Relaxed crystal structures

KTa3O8 (Cmcm), relaxed in r2SCAN+rVV10:
{"group": "Cmcm", "cell": {"a": 3.797, "b": 21.211, "c": 8.865}, "sites": [["K", "4c", 0, 0.5151, 0.25], ["Ta", "4c", 0, 0.2594, 0.25], ["Ta", "8f", 0, 0.8681, 0.4433], ["O", "4c", 0, 0.7848, 0.25], ["O", "8f", 0, 0.3426, 0.4069], ["O", "4c", 0, 0.9129, 0.25], ["O", "8f", 0, 0.9322, 0.5684], ["O", "8f", 0, 0.2044, 0.4081]]}

KTa3O8 (Cmcm), relaxed in r2SCAN:
{"group": "Cmcm", "cell": {"a": 3.803, "b": 21.422, "c": 8.916}, "sites": [["K", "4c", 0, 0.516, 0.25], ["Ta", "4c", 0, 0.2588, 0.25], ["Ta", "8f", 0, 0.867, 0.4426], ["O", "4c", 0, 0.7839, 0.25], ["O", "8f", 0, 0.3415, 0.4066], ["O", "4c", 0, 0.9111, 0.25], ["O", "8f", 0, 0.9307, 0.5662], ["O", "8f", 0, 0.2043, 0.4072]]}

CsPa3O8 (Cmcm), relaxed in r2SCAN+rVV10:
{"group": "Cmcm", "cell": {"a": 4.321, "b": 23.424, "c": 9.684}, "sites": [["Cs", "4c", 0, 0.5152, 0.25], ["Pa", "4c", 0, 0.2636, 0.25], ["Pa", "8f", 0, 0.8652, 0.4427], ["O", "4c", 0, 0.7936, 0.25], ["O", "8f", 0, 0.3363, 0.401], ["O", "4c", 0, 0.9118, 0.25], ["O", "8f", 0, 0.929, 0.5644], ["O", "8f", 0, 0.2037, 0.4046]]}

CsPa3O8 (R-3m), relaxed in r2SCAN+rVV10:
{"group": "R-3m", "cell": {"a": 3.938, "c": 41.626}, "sites": [["Cs", "3b", 0, 0, 0.5], ["Pa", "3a", 0, 0, 0], ["Pa", "6c", 0, 0, 0.2583], ["O", "6c", 0, 0, 0.3175], ["O", "6c", 0, 0, 0.0508], ["O", "6c", 0, 0, 0.414], ["O", "6c", 0, 0, 0.2125]]}

HfTi3O8 (Cm), relaxed in r2SCAN+rVV10:
{"group": "Cm", "cell": {"a": 12.409, "b": 3.791, "c": 6.648, "beta": 106.65}, "sites": [["Hf", "2a", 0.197, 0, 0.292], ["Ti", "2a", 0.8051, 0, 0.7289], ["Ti", "2a", 0.0981, 0, 0.7131], ["Ti", "2a", 0.902, 0, 0.2999], ["O", "2a", 0.1271, 0, 0.992], ["O", "2a", 0.8618, 0, 1.0039], ["O", "2a", 0.2639, 0, 0.6594], ["O", "2a", 0.7452, 0, 0.3611], ["O", "2a", 0.0545, 0, 0.3775], ["O", "2a", 0.9402, 0, 0.6366], ["O", "2a", 0.3695, 0, 0.2979], ["O", "2a", 0.6394, 0, 0.7014]]}

TiO2 (C2/m), relaxed in r2SCAN+rVV10:
{"group": "C2/m", "cell": {"a": 12.165, "b": 3.727, "c": 6.547, "beta": 107.01}, "sites": [["Ti", "4i", 0.1006, 0, 0.2095], ["Ti", "4i", 0.1945, 0, 0.7831], ["O", "4i", 0.0585, 0, 0.8708], ["O", "4i", 0.1327, 0, 0.5036], ["O", "4i", 0.2641, 0, 0.1526], ["O", "4i", 0.3617, 0, 0.7944]]}

Pa3BrO8 (C2/m), relaxed in r2SCAN+rVV10:
{"group": "C2/m", "cell": {"a": 6.755, "b": 3.913, "c": 14.198, "beta": 101.8}, "sites": [["Br", "2c", 0, 0, 0.5], ["Pa", "2a", 0, 0, 0], ["Pa", "4i", 0.7651, 0, 0.2269], ["O", "4i", 0.6873, 0, 0.0479], ["O", "4i", 0.0662, 0, 0.1531], ["O", "4i", 0.4388, 0, 0.2422], ["O", "4i", 0.8336, 0, 0.3648]]}

TlPa3O8 (R-3m), relaxed in r2SCAN+rVV10:
{"group": "R-3m", "cell": {"a": 3.921, "c": 40.377}, "sites": [["Tl", "3b", 0, 0, 0.5], ["Pa", "3a", 0, 0, 0], ["Pa", "6c", 0, 0, 0.2555], ["O", "6c", 0, 0, 0.3169], ["O", "6c", 0, 0, 0.0526], ["O", "6c", 0, 0, 0.417], ["O", "6c", 0, 0, 0.2082]]}

RbPa3O8 (R-3m), relaxed in r2SCAN+rVV10:
{"group": "R-3m", "cell": {"a": 3.932, "c": 40.219}, "sites": [["Rb", "3b", 0, 0, 0.5], ["Pa", "3a", 0, 0, 0], ["Pa", "6c", 0, 0, 0.2555], ["O", "6c", 0, 0, 0.3169], ["O", "6c", 0, 0, 0.0526], ["O", "6c", 0, 0, 0.4172], ["O", "6c", 0, 0, 0.2082]]}

InPa3O8 (R-3m), relaxed in r2SCAN+rVV10:
{"group": "R-3m", "cell": {"a": 3.915, "c": 40.186}, "sites": [["In", "3b", 0, 0, 0.5], ["Pa", "3a", 0, 0, 0], ["Pa", "6c", 0, 0, 0.255], ["O", "6c", 0, 0, 0.3168], ["O", "6c", 0, 0, 0.0529], ["O", "6c", 0, 0, 0.4178], ["O", "6c", 0, 0, 0.2073]]}

TlPa3O8 (P63/mmc), relaxed in r2SCAN+rVV10:
{"group": "P6_3/mmc", "cell": {"a": 3.918, "c": 26.942}, "sites": [["Tl", "2d", "1/3", "2/3", 0.75], ["Pa", "2a", 0, 0, 0], ["Pa", "4f", "1/3", "2/3", 0.1167], ["O", "4f", "1/3", "2/3", 0.0246], ["O", "4e", 0, 0, 0.0788], ["O", "4f", "1/3", "2/3", 0.6256], ["O", "4f", "1/3", "2/3", 0.1876]]}

Th3TeO8 (Cm), relaxed in r2SCAN+rVV10:
{"group": "Cm", "cell": {"a": 6.91, "b": 3.931, "c": 12.796, "beta": 99.42}, "sites": [["Th", "2a", 0, 0, 0], ["Th", "2a", 0.7417, 0, 0.2546], ["Th", "2a", 0.2553, 0, 0.7445], ["Te", "2a", 0.5422, 0, 0.5045], ["O", "2a", 0.6853, 0, 0.0609], ["O", "2a", 0.3129, 0, 0.9333], ["O", "2a", 0.0557, 0, 0.1876], ["O", "2a", 0.9439, 0, 0.8051], ["O", "2a", 0.4269, 0, 0.3131], ["O", "2a", 0.5745, 0, 0.6779], ["O", "2a", 0.776, 0, 0.4457], ["O", "2a", 0.144, 0, 0.5559]]}

TlPa3O8 (R-3m), relaxed in PBEsol:
{"group": "R-3m", "cell": {"a": 3.903, "c": 40.371}, "sites": [["Tl", "3b", 0, 0, 0.5], ["Pa", "3a", 0, 0, 0], ["Pa", "6c", 0, 0, 0.2559], ["O", "6c", 0, 0, 0.317], ["O", "6c", 0, 0, 0.0525], ["O", "6c", 0, 0, 0.4167], ["O", "6c", 0, 0, 0.2085]]}

TlPa3O8 (P-3m1), relaxed in r2SCAN+rVV10:
{"group": "P-3m1", "cell": {"a": 3.915, "c": 13.554}, "sites": [["Tl", "1b", 0, 0, 0.5], ["Pa", "1a", 0, 0, 0], ["Pa", "2d", "1/3", "2/3", 0.232], ["O", "2d", "1/3", "2/3", 0.0489], ["O", "2c", 0, 0, 0.1567], ["O", "2d", "1/3", "2/3", 0.7511], ["O", "2d", "1/3", "2/3", 0.3732]]}

AgPa3O8 (P-3m1), relaxed in r2SCAN+rVV10:
{"group": "P-3m1", "cell": {"a": 3.899, "c": 12.264}, "sites": [["Ag", "1b", 0, 0, 0.5], ["Pa", "1a", 0, 0, 0], ["Pa", "2d", "1/3", "2/3", 0.2577], ["O", "2d", "1/3", "2/3", 0.0543], ["O", "2c", 0, 0, 0.1737], ["O", "2d", "1/3", "2/3", 0.7233], ["O", "2d", "1/3", "2/3", 0.4147]]}

TlPa3O8 (P-3m1), relaxed in r2SCAN+rVV10:
{"group": "P-3m1", "cell": {"a": 3.868, "c": 27.379}, "sites": [["Tl", "2d", "2/3", "1/3", 0.4435], ["Pa", "2d", "1/3", "2/3", 0.0575], ["Pa", "2d", "1/3", "2/3", 0.2097], ["Pa", "2c", 0, 0, 0.3249], ["O", "2d", "2/3", "1/3", 0.0266], ["O", "2c", 0, 0, 0.0713], ["O", "2d", "1/3", "2/3", 0.1336], ["O", "2d", "2/3", "1/3", 0.1959], ["O", "2c", 0, 0, 0.2406], ["O", "2d", "1/3", "2/3", 0.294], ["O", "2d", "2/3", "1/3", 0.341], ["O", "2c", 0, 0, 0.3998]]}

RbPa3O8 (P-3m1), relaxed in r2SCAN+rVV10:
{"group": "P-3m1", "cell": {"a": 3.897, "c": 27.036}, "sites": [["Rb", "2d", "2/3", "1/3", 0.4452], ["Pa", "2d", "1/3", "2/3", 0.0577], ["Pa", "2d", "1/3", "2/3", 0.2118], ["Pa", "2c", 0, 0, 0.3273], ["O", "2d", "2/3", "1/3", 0.0267], ["O", "2c", 0, 0, 0.0711], ["O", "2d", "1/3", "2/3", 0.1347], ["O", "2d", "2/3", "1/3", 0.1984], ["O", "2c", 0, 0, 0.2427], ["O", "2d", "1/3", "2/3", 0.2963], ["O", "2d", "2/3", "1/3", 0.3432], ["O", "2c", 0, 0, 0.4026]]}

NaPa3O8 (R-3m), relaxed in r2SCAN+rVV10:
{"group": "R-3m", "cell": {"a": 3.88, "c": 74.33}, "sites": [["Na", "6c", 0, 0, 0.8212], ["Pa", "6c", 0, 0, 0.3544], ["Pa", "6c", 0, 0, 0.4105], ["Pa", "6c", 0, 0, 0.1194], ["O", "6c", 0, 0, 0.6764], ["O", "6c", 0, 0, 0.0261], ["O", "6c", 0, 0, 0.3825], ["O", "6c", 0, 0, 0.7388], ["O", "6c", 0, 0, 0.0885], ["O", "6c", 0, 0, 0.4414], ["O", "6c", 0, 0, 0.7913], ["O", "6c", 0, 0, 0.1471]]}

TlPa3O8 (R-3m), relaxed in r2SCAN+rVV10:
{"group": "R-3m", "cell": {"a": 3.868, "c": 82.344}, "sites": [["Tl", "6c", 0, 0, 0.8141], ["Pa", "6c", 0, 0, 0.3524], ["Pa", "6c", 0, 0, 0.4031], ["Pa", "6c", 0, 0, 0.108], ["O", "6c", 0, 0, 0.6755], ["O", "6c", 0, 0, 0.0237], ["O", "6c", 0, 0, 0.3778], ["O", "6c", 0, 0, 0.7318], ["O", "6c", 0, 0, 0.08], ["O", "6c", 0, 0, 0.4311], ["O", "6c", 0, 0, 0.7801], ["O", "6c", 0, 0, 0.1329]]}

KPa3O8 (R-3m), relaxed in r2SCAN+rVV10:
{"group": "R-3m", "cell": {"a": 3.899, "c": 77.622}, "sites": [["K", "6c", 0, 0, 0.819], ["Pa", "6c", 0, 0, 0.3534], ["Pa", "6c", 0, 0, 0.4071], ["Pa", "6c", 0, 0, 0.1139], ["O", "6c", 0, 0, 0.6759], ["O", "6c", 0, 0, 0.0247], ["O", "6c", 0, 0, 0.3802], ["O", "6c", 0, 0, 0.7358], ["O", "6c", 0, 0, 0.0845], ["O", "6c", 0, 0, 0.4365], ["O", "6c", 0, 0, 0.7859], ["O", "6c", 0, 0, 0.1403]]}

HfTi3O8 (P2/c), relaxed in r2SCAN+rVV10:
{"group": "P2/c", "cell": {"a": 9.377, "b": 5.364, "c": 4.951, "beta": 86.73}, "sites": [["Hf", "2e", 0, 0.2295, 0.25], ["Ti", "2f", 0.5, 0.1754, 0.25], ["Ti", "4g", 0.2553, 0.6846, 0.283], ["O", "4g", 0.132, 0.4254, 0.5044], ["O", "4g", 0.1211, 0.0895, 0.919], ["O", "4g", 0.3632, 0.3777, 0.1035], ["O", "4g", 0.3893, 0.1189, 0.5897]]}

HfTi3O8 (C222), relaxed in r2SCAN+rVV10:
{"group": "C222", "cell": {"a": 5.404, "b": 9.823, "c": 5.411}, "sites": [["Hf", "2a", 0, 0, 0], ["Ti", "2c", 0.5, 0, 0.5], ["Ti", "4k", 0.25, 0.25, 0.7448], ["O", "4g", 0, 0.2133, 0], ["O", "4h", 0, 0.7089, 0.5], ["O", "8l", 0.2571, 0.0485, 0.7406]]}

HfTi3O8 (P-1), relaxed in r2SCAN+rVV10:
{"group": "P-1", "cell": {"a": 6.493, "b": 7.568, "c": 6.66, "alpha": 89.97, "beta": 106.43, "gamma": 73.11}, "sites": [["Hf", "2i", 0.1997, 0.199, 0.2116], ["Ti", "2i", 0.2102, 0.6985, 0.2166], ["Ti", "2i", 0.3841, 0.1565, 0.7921], ["Ti", "2i", 0.388, 0.6503, 0.7838], ["O", "2i", 0.1058, 0.2212, 0.8684], ["O", "2i", 0.1362, 0.7185, 0.8823], ["O", "2i", 0.2555, 0.1819, 0.5217], ["O", "2i", 0.2658, 0.686, 0.5072], ["O", "2i", 0.5253, 0.1193, 0.1478], ["O", "2i", 0.5401, 0.6146, 0.1562], ["O", "2i", 0.708, 0.0813, 0.7867], ["O", "2i", 0.714, 0.5634, 0.7871]]}
